Relaxed structures: Fm-3m Au(111) on Fd-3m ZnRh2O4(111)

8 cells of Au(111) on 2 of ZnRh2O4(111), with [10-1] along [1-10]; the film is strained by +3.4% and +3.4% in the plane and −4.4% along its normal. The learned potential PET-MAD placed the film on the substrate, for up to three pairs of terminations. DFT then relaxed up to 6 Å on each side of the interface, with the rest of the substrate held and the rest of the film rigid, and the same atoms of each slab alone.

The interface (Au40O80Rh40Zn20), relaxed in r2SCAN+rVV10:
180
Lattice="-3.0072 5.2085 0 -9.0215 -5.2085 0 0 0 50.4" pbc="T T F"
Rh -3.06 5.176 7.647
Zn -8.978 -1.714 8.79
O -9.037 -3.63 8.907
O -10.666 -0.806 8.908
Zn -6.087 3.428 8.861
O -4.386 4.411 8.942
O -7.41 -0.807 9.032
O -4.621 -0.787 9.035
O -5.997 1.598 9.038
O -9.022 1.732 9.119
O -3.004 1.735 9.119
Rh -6.011 -1.728 10.108
Rh -10.523 0.867 10.113
Rh -7.507 0.865 10.11
Rh -4.516 0.862 10.118
Rh -1.513 0.866 10.13
Rh -3.011 3.463 10.127
O -6.012 -0.001 11.242
O -3.01 5.205 11.236
O -7.411 -2.695 11.303
O -4.623 -2.669 11.313
O -9.046 0.136 11.303
O -2.985 0.137 11.32
O -1.628 2.533 11.303
O -4.379 2.554 11.318
Zn -9.013 -1.734 11.983
Zn -6.02 3.466 11.98
Rh -9.018 1.737 12.574
Rh -3.01 1.734 12.585
Zn -6.014 0 13.196
Zn 0 0 13.196
O -7.402 -4.273 13.858
O -6.014 -1.87 13.858
O -7.634 0.935 13.858
O -4.395 0.935 13.858
O -1.62 0.935 13.858
O -3.007 3.338 13.858
O -9.021 -1.736 13.952
O -3.007 -1.736 13.952
Rh -7.518 -2.604 15.038
Rh -4.511 -2.604 15.038
Rh -9.021 0 15.038
Rh -3.007 0 15.038
Rh -4.511 2.604 15.038
Rh -1.504 2.604 15.038
O -6.014 -3.472 16.123
O -3.007 1.736 16.123
O -9.021 -3.338 16.218
O -10.409 -0.935 16.218
O -7.634 -0.935 16.218
O -4.395 -0.935 16.218
O -1.62 -0.935 16.218
O -6.014 1.87 16.218
Zn -6.014 0 16.879
Zn 0 0 16.879
Rh -9.021 -1.736 17.493
Rh -3.007 -1.736 17.493
Zn -6.014 -3.472 18.107
Zn -3.007 1.736 18.107
O -10.409 -2.537 18.768
O -7.634 -2.537 18.768
O -4.395 -2.537 18.768
O -9.021 -0.134 18.768
O -3.007 -0.134 18.768
O -4.627 2.671 18.768
O -6.014 0 18.863
O 0 0 18.863
Rh -9.021 -3.472 19.949
Rh -10.525 -0.868 19.949
Rh -7.518 -0.868 19.949
Rh -4.511 -0.868 19.949
Rh -1.504 -0.868 19.949
Rh -6.014 1.736 19.949
O -9.021 -1.736 21.034
O -3.007 -1.736 21.034
O -7.634 -4.407 21.129
O -6.014 -1.602 21.129
O -7.402 0.801 21.129
O -4.627 0.801 21.129
O -1.388 0.801 21.129
O -3.007 3.606 21.129
Zn -6.014 -3.472 21.79
Zn -3.007 1.736 21.79
Rh -6.014 0 22.404
Rh 0 0 22.404
Zn -9.021 -1.736 23.018
Zn -3.007 -1.736 23.018
O -9.021 -3.606 23.679
O -10.641 -0.801 23.679
O -7.402 -0.801 23.679
O -4.627 -0.801 23.679
O -1.388 -0.801 23.679
O -6.014 1.602 23.679
O -6.014 -3.472 23.774
O -3.007 1.736 23.774
Rh -7.518 -4.34 24.859
Rh -6.014 -1.736 24.859
Rh -7.518 0.868 24.859
Rh -4.511 0.868 24.859
Rh -1.504 0.868 24.859
Rh -3.007 3.472 24.859
O -6.014 0 25.945
O 0 0 25.945
O -7.402 -2.671 26.04
O -4.627 -2.671 26.04
O -9.021 0.134 26.04
O -3.007 0.134 26.04
O -4.395 2.537 26.04
O -1.62 2.537 26.04
Zn -9.026 -1.739 26.68
Zn -3.004 -1.734 26.726
Rh -6.008 -3.469 27.298
Rh -3.018 1.73 27.328
Zn -5.995 0.011 27.925
Zn -0.03 -0.018 27.928
O -10.422 0.927 28.542
O -5.989 -1.865 28.56
O -9.057 -1.758 28.639
O -4.392 0.936 28.618
O -1.647 0.913 28.607
O -7.617 0.953 28.56
O -3.039 3.325 28.608
O -5.996 3.482 28.711
Rh -7.514 -2.615 29.705
Rh -9.028 0.008 29.705
Rh -3.013 -0.013 29.837
Rh -7.517 2.604 29.798
Rh -4.524 2.604 29.837
Rh -1.522 2.593 29.767
O -9.031 1.73 30.75
O -7.644 -0.942 30.803
O -9.01 -3.33 30.857
O -10.395 -0.931 30.857
O -4.449 -0.934 30.86
O -3.018 1.729 30.859
O -6.04 1.821 30.86
O -4.583 4.298 30.867
Zn -11.998 0.016 31.449
Zn -6.061 -0.029 31.376
Rh -8.919 -1.679 32.23
Au -3.14 1.657 33.311
Au -4.464 -0.864 33.376
Au -5.989 1.768 33.379
Au -4.705 4.223 33.43
Au -6.775 -2.312 33.561
Au -8.406 0.502 33.557
Au -9.354 -3.753 33.776
Au -10.931 -1.023 33.777
Au -6.415 -0.24 35.678
Au -7.878 2.388 35.723
Au -3.448 -0.242 35.839
Au -4.93 2.327 35.839
Au -1.998 2.309 35.878
Au -3.517 4.905 35.926
Au -7.916 -2.836 35.959
Au -9.402 -0.258 35.957
Au -9.474 -2.011 38.12
Au -6.467 -2.011 38.12
Au -10.977 0.593 38.12
Au -7.97 0.594 38.12
Au -4.963 0.593 38.12
Au -1.956 0.594 38.12
Au -6.467 3.198 38.12
Au -3.459 3.198 38.12
Au -9.473 -3.748 40.383
Au -10.976 -1.144 40.383
Au -7.969 -1.144 40.383
Au -4.962 -1.144 40.383
Au -9.473 1.46 40.383
Au -6.466 1.46 40.383
Au -3.458 1.46 40.383
Au -4.962 4.065 40.383
Au -7.967 -2.877 42.688
Au -9.47 -0.273 42.688
Au -6.463 -0.273 42.688
Au -3.456 -0.273 42.688
Au -7.967 2.332 42.688
Au -4.96 2.332 42.688
Au -1.952 2.332 42.688
Au -3.456 4.936 42.688

The strained slab of Fm-3m Au(111) alone (Au40), relaxed in r2SCAN+rVV10:
40
Lattice="-3.0072 5.2085 0 -9.0215 -5.2085 0 0 0 22.4" pbc="T T F"
Au -9.464 -3.748 6.667
Au -10.967 -1.144 6.667
Au -7.96 -1.144 6.667
Au -4.953 -1.144 6.667
Au -9.464 1.46 6.667
Au -6.457 1.46 6.667
Au -3.45 1.46 6.667
Au -4.953 4.064 6.667
Au -7.963 -2.882 8.941
Au -9.467 -0.277 8.941
Au -6.46 -0.277 8.941
Au -3.453 -0.277 8.941
Au -7.963 2.327 8.941
Au -4.956 2.327 8.941
Au -1.949 2.327 8.941
Au -3.453 4.931 8.941
Au -9.48 -2.021 11.198
Au -6.473 -2.021 11.198
Au -10.984 0.583 11.198
Au -7.977 0.583 11.198
Au -4.97 0.583 11.198
Au -1.962 0.583 11.198
Au -6.473 3.187 11.198
Au -3.466 3.188 11.198
Au -9.479 -3.758 13.46
Au -10.983 -1.154 13.46
Au -7.976 -1.154 13.46
Au -4.968 -1.154 13.46
Au -9.479 1.45 13.46
Au -6.472 1.45 13.46
Au -3.465 1.45 13.46
Au -4.968 4.054 13.46
Au -7.973 -2.887 15.766
Au -9.477 -0.283 15.766
Au -6.47 -0.283 15.766
Au -3.463 -0.283 15.766
Au -7.973 2.322 15.766
Au -4.966 2.321 15.766
Au -1.959 2.322 15.766
Au -3.463 4.926 15.766
